Relaxed structures: amorphous SiO2/HfO2 with an oxide layer of 75% Tc and 25% Ti

Each slab has the added oxide between SiO2 below and HfO2 above. Learned potentials melted, quenched and relaxed it. DFT then relaxed only its middle, for up to 12 steps.

A slab (Hf24O121Si24Tc6Ti2), relaxed in r2SCAN:
177
Lattice="10.5 0 0 0 10.5 0 0 0 32" pbc="T T F"
O 4.05 3.231 5.444
O 6.595 4.036 5.516
O 1.349 4.02 5.696
O 7.47 6.649 5.707
O 6.12 1.372 5.854
O 3.249 5.728 5.927
O 5.039 7.69 5.862
Si 5.555 2.891 6.029
O 9.084 4.483 6.115
O 6.96 9.418 6.064
Si 2.902 4.169 6.176
Si 7.578 5.099 6.281
Si 6.583 7.89 6.343
O 8.576 0.774 6.535
Si 0.034 3.964 6.681
Si 3.808 7.034 6.691
Si 7.029 0.372 6.79
O 2.605 8.134 6.801
O 0.534 10.145 7.033
O 0.008 2.388 7.069
Si 9.966 0.881 7.345
O 5.448 2.96 7.635
Si 1.488 8.949 7.686
O 2.979 3.756 7.768
O 6.995 5.216 7.816
O 0.316 5.029 7.872
O 6.71 7.757 7.968
O 4.504 6.445 8.065
O 0.514 7.755 8.242
O 6.599 0.377 8.414
Si 6.077 6.374 8.534
Si 4.164 3.02 8.592
O 2.411 9.719 8.772
O 9.461 0.794 8.875
Si 0.559 6.25 8.883
O 3.743 1.508 9
O 4.847 9.399 9.177
Si 3.621 10.466 9.458
Si 6.399 9.806 9.605
O 1.921 6.382 9.801
O 7.972 9.318 9.834
O 4.575 3.879 9.909
O 9.833 5.896 9.949
O 5.992 6.13 10.119
Si 9.085 10.468 10.218
Si 5.036 5.057 10.932
O 3.178 0.212 10.975
O 8.093 3.987 10.988
O 10.365 9.845 11.029
O 6.028 10.146 11.122
Si 9.406 4.932 11.19
O 8.454 1.038 11.266
Si 2.517 6.782 11.283
O 3.721 5.747 11.537
O 0.194 3.947 11.572
O 3.191 8.232 11.594
O 5.925 2.038 11.909
Si 6.996 3.295 12.06
O 5.932 4.519 12.174
Si 3.135 9.739 12.238
O 1.27 6.655 12.311
Si 5.781 0.484 12.459
O 9.236 5.919 12.483
O 2.006 1.983 12.622
Si 0.129 9.79 12.656
Si 8.383 1.121 12.912
O 1.708 9.828 13.012
Tc 1.178 3.375 13.05
Si 10.396 6.849 13.133
O 4.422 10.308 13.105
O 8.041 2.705 13.196
O 9.998 8.396 13.184
O 7.082 0.282 13.431
O 9.801 0.497 13.383
O 2.297 4.503 13.575
O 4.568 2.866 14.439
O 0.158 3.075 14.355
O 0.135 6.302 14.66
O 8.267 8.088 15.702
Tc 4.777 2.68 16.103
O 0.98 8.777 16.25
O 9.139 4.448 16.309
Tc 10.402 5.538 16.304
O 5.771 9.002 16.331
O 9.254 0.797 16.445
O 5.61 1.243 16.369
O 5.677 4.02 16.747
O 1.374 4.776 16.752
O 3.23 2.644 16.927
Tc 7.054 8.07 16.866
O 3.189 7.336 16.962
O 6.484 6.428 17.072
Tc 2.244 8.67 17.348
O 3.202 10.148 17.267
O 10.056 6.693 17.459
O 0.314 2.671 17.846
Tc 9.624 1.41 17.965
Ti 5.486 5.268 18.435
O 7.634 8.646 18.419
O 3.77 4.849 18.565
Hf 2.168 3.667 18.651
O 8.185 1.998 18.75
O 10.288 0.196 18.94
O 1.693 8.578 19.001
Hf 3.933 0.351 19.113
O 5.344 1.613 19.231
O 2.296 1.752 19.342
O 6.332 4.085 19.506
O 0.932 4.953 19.46
O 5.087 9.304 19.458
O 5.874 6.579 19.683
Hf 6.646 8.636 20.412
Hf 6.806 2.057 20.458
O 7.582 0.076 20.919
O 2.577 3.645 20.949
O 2.918 6.993 20.914
O 8.039 6.986 20.911
O 2.976 10.419 20.852
O 8.119 3.639 21.075
Hf 6.848 5.323 21.097
Hf 1.489 5.506 21.248
Hf 1.834 8.767 21.227
Hf 1.705 1.52 21.311
O 0.391 7.35 21.491
O 0.478 10.268 21.741
O 10.361 2.237 21.846
O 5.507 2.584 21.83
O 5.674 8.147 22.036
O 5.187 5.289 22.199
Hf 9.081 0.167 22.412
O 10.376 5.01 22.379
Hf 3.97 3.57 22.512
Hf 9.237 6.914 22.506
Hf 4.138 7.066 22.546
Ti 9.213 3.492 22.555
O 2.717 1.958 22.935
O 8.482 8.814 22.894
O 8.117 1.848 22.99
O 2.749 5.324 22.98
O 7.941 5.317 22.961
O 2.72 8.572 22.963
O 3.99 0.055 24.62
O 9.239 0.056 24.613
O 3.988 3.552 24.621
O 9.237 3.553 24.616
O 3.985 7.05 24.614
O 9.235 7.051 24.609
O 1.46 0.055 24.814
O 6.707 0.051 24.811
O 1.457 3.553 24.815
O 6.706 3.55 24.813
O 1.454 7.053 24.804
O 6.705 7.052 24.803
Hf 2.574 1.804 25.105
Hf 7.823 1.802 25.098
Hf 2.571 5.304 25.098
Hf 7.821 5.302 25.092
Hf 2.571 8.802 25.096
Hf 7.821 8.801 25.09
Hf 5.236 0.049 26.205
Hf 10.485 0.051 26.201
Hf 5.235 3.551 26.206
Hf 10.482 3.552 26.204
Hf 5.234 7.05 26.198
Hf 10.482 7.052 26.196
O 1.128 1.803 26.628
O 3.937 1.805 26.584
O 6.38 1.799 26.624
O 9.186 1.804 26.575
O 1.127 5.305 26.622
O 3.936 5.305 26.576
O 6.379 5.303 26.62
O 9.184 5.307 26.571
O 1.129 8.799 26.62
O 3.937 8.8 26.571
O 6.381 8.798 26.62
O 9.186 8.803 26.566

A slab (Hf24O121Si24Tc6Ti2), relaxed in r2SCAN:
177
Lattice="10.5 0 0 0 10.5 0 0 0 32" pbc="T T F"
O 5.556 5.339 5.495
O 2.915 6.08 5.522
O 3.831 10.454 5.535
O 4.749 7.971 5.616
O 6.627 9.704 5.638
O 1.243 9.675 5.769
O 7.293 3.114 6.047
Si 4.431 6.442 6.001
O 9.223 9.119 6.037
Si 5.069 9.499 6.074
O 1.045 4.351 6.156
O 0.517 7.113 6.154
Si 2.395 0.167 6.333
O 1.891 1.73 6.388
Si 1.555 5.878 6.412
O 9.864 2.401 6.459
Si 6.113 4.17 6.494
Si 0.204 8.68 6.546
Si 7.862 9.688 6.715
Si 0.844 2.901 6.892
Si 8.362 2.306 7.025
O 4.822 3.277 6.966
O 8.015 0.734 7.204
O 4.457 6.346 7.615
O 5.171 9.845 7.673
O 6.718 4.893 7.832
O 2.683 10.059 7.82
O 7.599 8.615 7.93
O 1.917 5.953 7.993
O 0.293 8.938 8.153
Si 4.509 2.993 8.546
O 8.348 3.036 8.496
O 0.941 3.118 8.506
O 3.85 1.557 8.745
Si 3.371 5.82 8.678
Si 4.021 10.445 8.655
Si 7.117 3.914 9.076
O 3.652 4.265 9.095
O 5.911 2.849 9.318
Si 7.887 8.637 9.543
Si 0.378 9.268 9.708
O 3.462 6.675 9.988
O 0.464 0.317 10.145
Si 0.666 3.512 10.053
O 9.421 8.74 10.099
O 3.951 9.824 10.149
O 7.494 7.282 10.345
O 7.202 9.921 10.282
O 0.269 5.053 10.369
O 7.159 4.665 10.495
O 1.627 8.57 10.482
O 9.966 2.605 10.669
O 2.005 3.219 10.933
Si 3.01 9.043 11.2
Si 10.317 1.195 11.369
Si 3.502 6.379 11.577
Si 6.331 4.898 11.903
O 4.752 5.397 11.857
Si 0.379 5.659 11.898
Si 8.134 7.188 11.881
Si 7.63 10.144 11.862
O 9.018 0.491 11.993
O 9.727 6.82 11.975
O 3.829 7.911 12.025
O 1.989 6.062 12.085
O 3.742 1.821 12.275
Si 2.257 2.496 12.369
O 0.969 1.466 12.49
O 7.869 8.668 12.53
O 2.517 9.93 12.522
O 6.44 0.474 12.552
O 7.221 6.056 12.62
O 6.258 3.489 12.682
Ti 5.41 1.905 13.021
O 0.087 4.616 13.081
O 2.282 3.422 13.678
Tc 2.159 9.485 14.248
O 2.235 7.829 14.384
O 0.624 10.017 14.647
Ti 0.993 4.288 14.709
O 5.171 1.749 14.768
O 10.389 6.056 15.198
O 3.333 10.24 15.268
O 0.07 3.078 15.726
O 2.2 5.101 15.924
O 2.543 2.553 16.203
O 8.332 0.057 16.382
Hf 4.165 1.464 16.429
O 8.787 7.938 16.48
Tc 10.213 7.055 16.616
O 1.019 8.126 16.796
Hf 0.848 2.16 17.273
O 7.735 2.51 17.337
O 4.764 3.122 17.304
O 5.856 0.511 17.423
Hf 3.219 4.339 17.375
Tc 7.555 0.877 17.599
O 3.942 8.686 17.716
O 4.522 5.946 17.847
O 2.64 0.705 17.929
O 10.116 6.06 18.025
O 10.052 0.907 18.231
O 6.484 7.926 18.274
O 10.274 3.611 18.497
Tc 4.868 7.543 18.51
O 2.143 3.078 18.724
O 2.051 5.548 18.961
O 7.682 0.484 19.437
Tc 0.642 4.704 19.55
Hf 2.902 1.213 19.737
O 4.978 2.256 19.832
Hf 9.77 0.675 20.158
O 4.553 7.612 20.234
O 4.323 10.376 20.295
O 10.066 5.827 20.518
O 1.267 0.443 20.632
O 5.298 5.024 20.561
O 9.227 2.386 20.89
O 1.089 3.863 20.919
Hf 6.163 0.637 20.986
O 9.529 9.346 21.068
Tc 4.886 3.45 21.219
O 3.262 2.971 21.446
O 6.54 9.185 21.375
O 6.435 2.571 21.694
O 2.515 8.707 21.931
Hf 4.396 9.049 21.957
O 7.763 4.613 22.263
Hf 0.778 9.401 22.326
O 7.745 0.655 22.392
Hf 9.443 5.82 22.403
Hf 6.211 5.929 22.397
O 7.801 7.133 22.416
Hf 8.438 2.648 22.623
Hf 8.158 9.196 22.579
O 4.953 0.344 22.742
O 5.057 4.22 22.906
O 5.032 7.416 22.946
O 10.24 7.706 22.925
O 10.248 0.466 22.98
O 10.022 4.003 22.983
O 1.219 2.299 24.549
O 6.469 2.299 24.547
O 6.47 5.801 24.549
O 6.471 9.297 24.549
O 1.22 5.8 24.551
O 1.223 9.294 24.553
O 3.943 2.307 24.742
O 9.192 2.298 24.741
O 3.941 5.81 24.744
O 9.193 5.802 24.745
O 3.943 9.305 24.744
O 9.194 9.299 24.744
Hf 10.308 0.55 25.031
Hf 5.058 0.555 25.03
Hf 5.057 4.058 25.03
Hf 10.308 4.051 25.031
Hf 5.06 7.556 25.033
Hf 10.312 7.551 25.036
Hf 2.472 2.306 26.133
Hf 7.72 2.299 26.131
Hf 2.472 5.806 26.137
Hf 7.723 5.8 26.134
Hf 2.475 9.303 26.137
Hf 7.723 9.299 26.134
O 1.177 0.555 26.506
O 6.425 0.553 26.505
O 1.176 4.056 26.506
O 6.426 4.054 26.505
O 1.181 7.55 26.512
O 6.431 7.551 26.507
O 8.868 0.549 26.555
O 3.618 0.557 26.555
O 8.867 4.048 26.554
O 3.619 4.057 26.557
O 3.624 7.558 26.564
O 8.872 7.551 26.561

A slab (Hf24O121Si24Tc6Ti2), relaxed in r2SCAN:
177
Lattice="10.5 0 0 0 10.5 0 0 0 31" pbc="T T F"
O 7.792 6.409 5.006
O 9.318 0.576 5.12
O 5.131 6.697 5.114
O 0.735 9.336 5.143
O 4.4 3.028 5.196
O 6.5 4.325 5.159
O 9.634 3.344 5.29
O 7.236 1.981 5.445
O 1.735 3.892 5.381
O 2.828 7.731 5.403
O 10.344 5.91 5.497
Si 6.416 5.857 5.58
Si 8.843 1.992 5.78
Si 5.953 2.95 5.761
O 9.013 8.357 5.759
Si 0.259 4.372 5.9
Si 9.833 9.723 5.856
Si 9.035 6.769 5.961
Si 2.049 9.017 6.001
Si 3.193 3.701 6.109
O 2.794 10.474 6.108
Si 3.943 6.858 6.216
O 3.531 5.275 6.59
O 3.059 2.506 7.231
O 6.294 5.914 7.21
O 9.304 1.963 7.349
O 5.747 2.725 7.35
Si 2.815 0.906 7.461
O 0.318 4.396 7.528
O 8.743 6.346 7.534
O 4.352 7.884 7.453
O 1.593 8.544 7.484
O 9.842 10.011 7.456
Si 10.226 0.905 8.183
O 1.346 0.961 8.152
O 3.918 0.04 8.346
Si 7.461 5.685 8.312
O 7.516 4.09 8.629
Si 4.29 8.963 8.706
Si 6.275 3.046 8.826
O 1.538 6.379 8.888
Si 0.641 5.039 8.961
Si 1.632 7.99 8.989
O 5.7 8.94 9.508
O 6.819 1.759 9.646
O 3.057 8.43 9.631
O 9.796 1.083 9.705
O 4.993 3.629 9.665
O 7.005 6.331 9.71
O 1.426 3.886 9.788
O 0.407 8.663 9.783
O 9.829 5.446 9.858
O 8.301 8.868 10.383
Si 6.716 8.96 10.784
Si 9.82 8.762 10.972
Si 9.892 1.196 11.308
Si 6.856 1.466 11.255
Si 4.768 3.703 11.281
Si 6.785 6.107 11.311
Si 1.467 3.607 11.379
Si 9.779 5.765 11.463
O 6.496 10.399 11.53
O 0.648 2.2 11.703
O 3.136 3.614 11.713
O 5.546 5.105 11.703
O 8.401 1.729 11.783
O 10.017 7.354 11.793
O 6.441 7.654 11.761
O 10.111 10.143 11.82
O 5.689 2.46 11.887
O 8.209 5.514 11.908
O 2.82 6.717 11.926
O 0.49 4.795 12.069
Tc 2.968 7.084 13.562
O 3.532 8.656 13.757
O 1.462 6.933 14.309
O 4.114 5.911 14.368
O 6.129 1.894 14.857
O 0.744 3.091 14.887
O 7.609 9.734 15.399
O 3.818 0.678 15.585
O 7.847 7.005 15.551
O 6.312 4.836 15.821
Ti 4.564 5.214 16.036
Tc 5.033 1.706 16.099
O 9.926 5.245 16.068
O 1.371 9.374 16.105
Tc 0.779 4.137 16.192
O 2.321 4.901 16.219
O 4.305 3.247 16.532
Tc 7.728 8.452 16.459
Ti 7.925 5.046 16.652
O 8.277 3.405 17.22
O 4.629 6.48 17.204
O 9.166 8.624 17.415
O 5.831 0.996 17.514
O 6.354 8.516 17.531
Tc 1.887 8.668 17.527
O 0.569 3.227 17.648
O 1.464 7.041 17.562
O 3.615 8.854 17.708
O 7.651 5.947 18.153
O 9.533 0.771 18.303
Hf 9.187 2.6 18.815
Hf 4.946 7.622 18.946
O 1.137 9.443 18.916
Hf 9.507 9.612 19.332
O 4.386 5.673 19.524
Hf 5.975 0.714 19.572
O 9.53 4.48 19.746
O 7.459 2.171 19.811
O 7.559 9.782 19.783
O 9.509 7.611 20.032
O 4.831 9.519 19.99
O 4.464 1.792 20.232
Hf 8.017 5.954 20.172
O 6.481 7.406 20.328
O 3.175 7.598 20.257
O 2.79 3.917 20.527
O 10.455 2.249 20.582
Tc 3.137 5.632 20.776
O 6.924 4.54 20.935
O 10.208 10.012 21.199
O 1.317 5.934 21.251
Hf 10.386 4.232 21.525
O 6.477 0.618 21.64
Hf 6.809 9.095 21.611
Hf 3.31 9.177 21.553
O 2.372 0.562 21.739
Hf 3.429 2.363 21.802
Hf 6.962 2.752 21.769
O 9.267 5.853 21.92
Hf 10.3 7.632 21.878
Hf 0.404 1.115 22.091
O 4.002 5.732 22.171
O 1.633 8.472 22.41
O 1.488 3.05 22.462
O 5.096 3.14 22.498
O 8.838 3.114 22.451
O 8.533 8.521 22.468
O 4.995 8.727 22.465
O 3.386 1.891 24.108
O 6.887 1.891 24.11
O 10.389 1.89 24.108
O 3.389 7.142 24.1
O 6.89 7.142 24.102
O 10.389 7.141 24.1
O 3.385 4.417 24.295
O 6.887 4.418 24.298
O 10.389 4.417 24.298
O 3.393 9.67 24.297
O 6.892 9.671 24.294
O 10.388 9.668 24.298
Hf 1.637 3.299 24.59
Hf 5.136 3.302 24.587
Hf 8.637 3.302 24.589
Hf 1.641 8.554 24.581
Hf 5.142 8.554 24.581
Hf 8.639 8.553 24.584
Hf 3.391 0.637 25.691
Hf 6.89 0.637 25.691
Hf 10.389 0.637 25.692
Hf 3.388 5.89 25.683
Hf 6.889 5.89 25.685
Hf 10.39 5.889 25.685
O 1.636 1.93 26.066
O 5.134 1.934 26.064
O 8.64 1.932 26.064
O 1.639 4.74 26.115
O 5.136 4.744 26.109
O 8.637 4.742 26.113
O 1.637 7.182 26.053
O 5.139 7.185 26.055
O 8.641 7.183 26.057
O 1.641 9.988 26.111
O 5.144 9.99 26.113
O 8.637 9.989 26.116

A slab (Hf24O121Si24Tc6Ti2), relaxed in r2SCAN:
177
Lattice="10.5 0 0 0 10.5 0 0 0 32" pbc="T T F"
O 3.676 7.601 5.469
O 3.082 10.198 5.602
O 5.307 5.463 5.684
O 2.122 2.226 5.765
O 2.661 4.949 5.759
O 0.123 4.007 5.96
O 5.762 9.239 5.975
Si 3.829 6.07 6.066
Si 4.127 9.036 6.148
O 0.396 0.261 6.193
O 7.866 4.524 6.218
O 7.292 7.121 6.209
Si 1.979 0.696 6.341
O 8.884 2.026 6.318
Si 1.704 3.715 6.322
O 8.358 9.813 6.272
Si 9.169 3.607 6.643
Si 6.698 5.622 6.565
Si 7.172 8.71 6.641
Si 9.377 0.523 6.771
O 3.804 6.419 7.649
O 4.008 9.13 7.764
O 2.336 0.606 7.936
O 1.901 3.538 7.925
O 6.119 5.39 8.116
O 9.402 3.874 8.228
O 7.287 8.563 8.275
O 9.405 0.626 8.398
O 8.967 6.445 8.512
Si 4.685 5.792 8.84
Si 3.455 10.267 8.76
Si 9.754 5.168 9.133
O 0.86 5.498 9.185
Si 8.414 7.812 9.186
O 4.608 0.813 9.283
Si 2.046 4.368 9.288
O 3.642 4.674 9.44
O 9.689 8.804 9.443
Si 9.624 10.389 9.818
O 2.782 9.481 10
O 4.927 6.712 10.169
O 0.409 0.491 10.611
O 1.615 3.594 10.628
O 9.024 4.863 10.557
O 7.797 7.457 10.599
O 8.415 0.046 10.924
Si 4.744 0.999 10.879
O 3.305 1.675 11.085
O 6.044 1.815 11.315
O 6.257 4.517 11.331
Si 3.146 9.356 11.576
Si 7.885 4.676 11.685
O 4.585 10.129 11.733
Si 2.442 2.815 11.763
Si 4.756 7.013 11.782
O 3.377 7.822 11.986
Si 0.806 0.567 12.203
Si 7.561 7.513 12.185
O 8.177 3.204 12.342
O 6.006 7.866 12.327
O 3.561 3.728 12.451
Si 5.091 4.272 12.531
O 1.948 9.952 12.474
Si 8.514 10.317 12.548
O 1.342 2.038 12.662
Si 6.905 2.229 12.652
O 7.968 5.999 12.672
O 4.73 5.799 12.862
O 8.342 8.74 12.891
O 9.987 0.235 13.068
O 7.435 0.82 13.258
O 5.857 3.18 13.498
O 3.952 0.127 14.952
O 2.256 7.212 15.091
O 6.145 9.036 15.27
O 8.542 3.171 15.54
O 10.272 8.261 15.505
O 6.32 1.199 15.925
Tc 5.301 10.346 15.91
O 4.051 2.738 16.292
Tc 1.138 7.651 16.253
O 1.564 3.817 16.396
O 6.106 6.648 16.657
O 1.909 1.148 17.131
Tc 2.612 2.747 17.145
Tc 8.38 2.908 17.178
O 0.701 6.212 17.194
O 1.852 8.874 17.292
O 8.51 1.217 17.59
O 4.788 9.966 17.618
O 6.94 3.559 17.741
O 8.619 6.215 17.785
Tc 7.048 6.949 17.997
O 9.699 3.712 18.052
O 7.2 8.712 18.252
O 10.008 9.615 18.405
O 2.93 3.269 18.814
O 3.181 5.896 18.848
Hf 1.294 10.384 18.816
Hf 10.323 5.475 18.982
Hf 8.337 10.215 19.106
O 6.277 6.261 19.309
O 6.333 1.039 19.381
Ti 4.851 10.472 19.444
O 3.185 0.773 19.549
O 0.419 1.513 19.46
O 3.345 8.542 19.502
O 1.007 7.074 19.564
Tc 2.955 6.998 20.085
O 9.168 6.219 20.399
O 0.772 4.323 20.497
O 8.508 1.08 20.659
Hf 3.391 2.558 20.741
O 5.184 3.709 20.746
O 1.127 9.504 20.694
O 8.728 9.007 20.771
O 5.392 9.361 20.755
O 8.436 3.564 20.899
Hf 6.735 2.285 21.109
Hf 10.206 2.391 21.078
O 4.272 6.556 21.168
Hf 10.359 7.775 21.198
O 4.718 1.282 21.492
O 1.911 6.853 21.726
O 1.846 1.832 21.768
O 6.831 6.154 22.218
Hf 5.244 5.018 22.311
Hf 8.486 5.132 22.259
Hf 1.299 5.027 22.409
Hf 8.487 10.247 22.394
Hf 1.495 10.441 22.427
O 10.143 0.986 22.549
O 3.206 4.096 22.519
Ti 5.246 10.096 22.451
O 6.838 0.944 22.572
O 10.155 6.306 22.662
O 6.74 3.663 22.843
O 10.269 3.721 22.848
O 3.362 9.551 22.785
O 6.749 9.038 22.922
O 10.345 9.003 22.881
O 1.528 4.948 24.503
O 8.519 4.949 24.507
O 5.03 4.951 24.505
O 1.526 10.197 24.499
O 5.026 10.199 24.493
O 8.517 10.199 24.496
O 1.53 2.419 24.692
O 5.027 2.422 24.697
O 8.525 2.423 24.695
O 1.529 7.669 24.695
O 5.031 7.669 24.698
O 8.528 7.669 24.695
Hf 3.279 3.536 24.986
Hf 6.776 3.539 24.989
Hf 10.278 3.536 24.984
Hf 3.281 8.783 24.979
Hf 6.778 8.785 24.979
Hf 10.277 8.784 24.98
Hf 1.528 0.947 26.082
Hf 5.026 0.945 26.082
Hf 8.524 0.948 26.081
Hf 1.529 6.199 26.087
Hf 5.03 6.198 26.092
Hf 8.527 6.199 26.091
O 3.275 2.091 26.511
O 6.776 2.094 26.511
O 10.279 2.092 26.504
O 3.278 4.901 26.461
O 6.775 4.902 26.469
O 10.279 4.902 26.459
O 3.279 7.344 26.509
O 6.781 7.347 26.514
O 10.279 7.345 26.509
O 3.28 10.149 26.452
O 6.773 10.152 26.453
O 10.27 10.152 26.452

A slab (Hf24O121Si24Tc6Ti2), relaxed in r2SCAN:
177
Lattice="10.5 0 0 0 10.5 0 0 0 32" pbc="T T F"
O 2.317 4.683 5.475
O 10.159 4.002 5.638
O 4.77 3.497 5.669
O 4.715 6.122 5.746
O 7.372 3.883 6.027
Si 3.841 4.795 6.068
O 1.594 2.268 6.249
Si 1.159 3.825 6.264
O 6.919 7.622 6.279
O 6.469 1.469 6.501
O 2.811 0.039 6.621
Si 6.066 3.047 6.552
Si 8.874 3.632 6.589
O 8.157 9.908 6.622
Si 5.41 7.195 6.756
O 4.389 8.449 6.824
O 8.982 2.022 6.883
O 9.612 7.793 7.036
Si 7.846 0.887 7.178
Si 8.081 8.376 7.163
Si 2.26 1.358 7.398
Si 3.17 9.232 7.515
O 3.602 4.779 7.667
O 1.856 8.238 7.681
O 1.033 4.197 7.85
O 8.996 4.578 7.912
O 5.712 3.369 8.124
O 3.384 2.216 8.21
Si 0.318 7.854 8.157
O 5.585 6.609 8.271
O 1.217 0.791 8.5
Si 4.162 3.597 8.609
O 7.567 8.204 8.723
O 7.768 0.681 8.764
Si 10.361 4.846 8.764
O 0.245 6.421 8.93
O 3.718 9.927 8.891
O 10.392 9.069 9.133
Si 6.342 7.446 9.45
Si 0.555 10.436 9.688
O 5.63 0.887 10.046
Si 7.198 1.276 10.146
O 5.497 8.623 10.135
Si 4.732 10.029 10.146
O 3.941 3.916 10.159
O 10.096 4.148 10.189
O 9.989 0.935 10.336
O 7.658 2.845 10.283
O 6.722 6.411 10.596
O 1.475 9.991 10.966
Si 8.856 3.628 11.109
O 7.8 0.564 11.507
O 4.048 10.165 11.6
Si 4.237 3.767 11.739
Si 9.334 1.019 11.822
O 8.259 4.877 11.916
O 5.676 4.409 12.029
Si 6.804 5.559 11.955
O 1.004 6.671 12.043
O 4.295 2.228 12.194
O 9.438 2.58 12.196
O 3.083 4.492 12.612
Si 1.253 10.197 12.564
O 10.21 0.123 12.834
Si 3.899 0.786 12.755
O 6.101 8.995 12.897
O 2.322 0.75 13.157
O 6.639 6.473 13.262
O 1.488 8.809 13.392
Tc 0.697 7.157 13.619
O 9.542 7.049 13.698
O 4.835 0.425 14.039
Si 3.052 5.036 14.144
O 4.178 6.195 14.235
O 1.577 5.757 14.398
Tc 6.158 9.631 14.449
O 7.71 10.216 14.505
Si 5.749 6.429 14.62
O 8.663 2.597 14.829
O 3.191 3.862 15.216
O 5.878 7.963 15.228
O 6.263 5.295 15.618
O 0.675 7.864 15.607
O 0.823 3.235 15.795
Tc 9.717 2.41 16.139
O 5.816 10.26 16.312
O 9.989 0.753 16.389
O 8.518 7.851 16.501
Tc 2.486 3.183 16.943
Tc 10.098 7.532 16.997
Ti 5.424 4.709 17.184
O 4.235 3.132 17.349
O 4.15 5.947 17.313
O 10.214 5.891 17.342
O 2.048 1.629 17.377
O 9.004 3.072 17.516
O 1.854 4.237 18.083
Tc 5.474 10.213 18.078
O 3.808 10.331 18.065
O 10.464 8.435 18.41
O 6.119 8.636 18.434
O 6.333 1.161 18.573
O 6.387 4.887 18.579
Ti 3.736 6.77 18.937
O 2.557 8.031 18.934
O 2.951 5.754 20.193
O 5.096 6.961 20.186
O 5.263 10.09 20.287
O 5.345 3.049 20.445
O 0.071 3.053 20.418
Hf 1.158 8.556 20.44
O 0.017 10.262 20.354
O 2.561 2.989 20.521
O 7.818 3.048 20.471
O 0.339 6.528 20.455
O 7.735 6.608 20.521
O 7.748 10.071 20.514
O 2.494 10.23 20.496
Hf 6.626 4.711 20.662
Hf 6.517 1.357 20.783
Hf 1.24 4.704 20.814
Hf 6.572 8.372 20.804
Hf 1.249 1.367 20.9
Hf 3.963 3.085 21.938
Hf 9.248 6.594 21.925
Hf 3.902 10.059 21.911
Hf 9.176 3.079 21.978
O 5.117 4.935 22.05
Hf 3.92 6.576 21.975
O 10.291 8.384 22.034
Hf 9.172 10.108 21.952
O 2.519 8.189 22.112
O 5.054 1.276 22.189
O 5.11 8.347 22.241
O 10.324 1.344 22.327
O 10.316 4.814 22.252
O 7.787 1.345 22.414
O 2.536 4.843 22.441
O 7.819 4.794 22.384
O 7.819 8.333 22.434
O 2.556 1.328 22.468
O 3.692 3.074 24.077
O 8.943 3.071 24.08
O 3.687 6.581 24.075
O 8.939 6.57 24.079
O 3.694 10.072 24.073
O 8.945 10.065 24.081
O 1.167 3.074 24.269
O 6.419 3.072 24.274
O 1.163 6.574 24.268
O 6.414 6.572 24.271
O 1.168 10.073 24.268
O 6.419 10.072 24.273
Hf 2.284 1.323 24.558
Hf 7.534 1.321 24.566
Hf 2.281 4.826 24.559
Hf 7.531 4.824 24.565
Hf 2.283 8.324 24.557
Hf 7.533 8.322 24.564
Hf 4.947 3.071 25.661
Hf 10.199 3.071 25.662
Hf 4.944 6.573 25.659
Hf 10.197 6.572 25.661
Hf 4.947 10.071 25.658
Hf 10.202 10.069 25.66
O 3.655 1.324 26.03
O 8.908 1.324 26.036
O 3.652 4.827 26.03
O 8.905 4.824 26.035
O 3.655 8.328 26.03
O 8.905 8.321 26.037
O 0.848 1.321 26.081
O 6.096 1.321 26.087
O 0.846 4.823 26.084
O 6.092 4.823 26.087
O 0.848 8.322 26.084
O 6.095 8.32 26.086
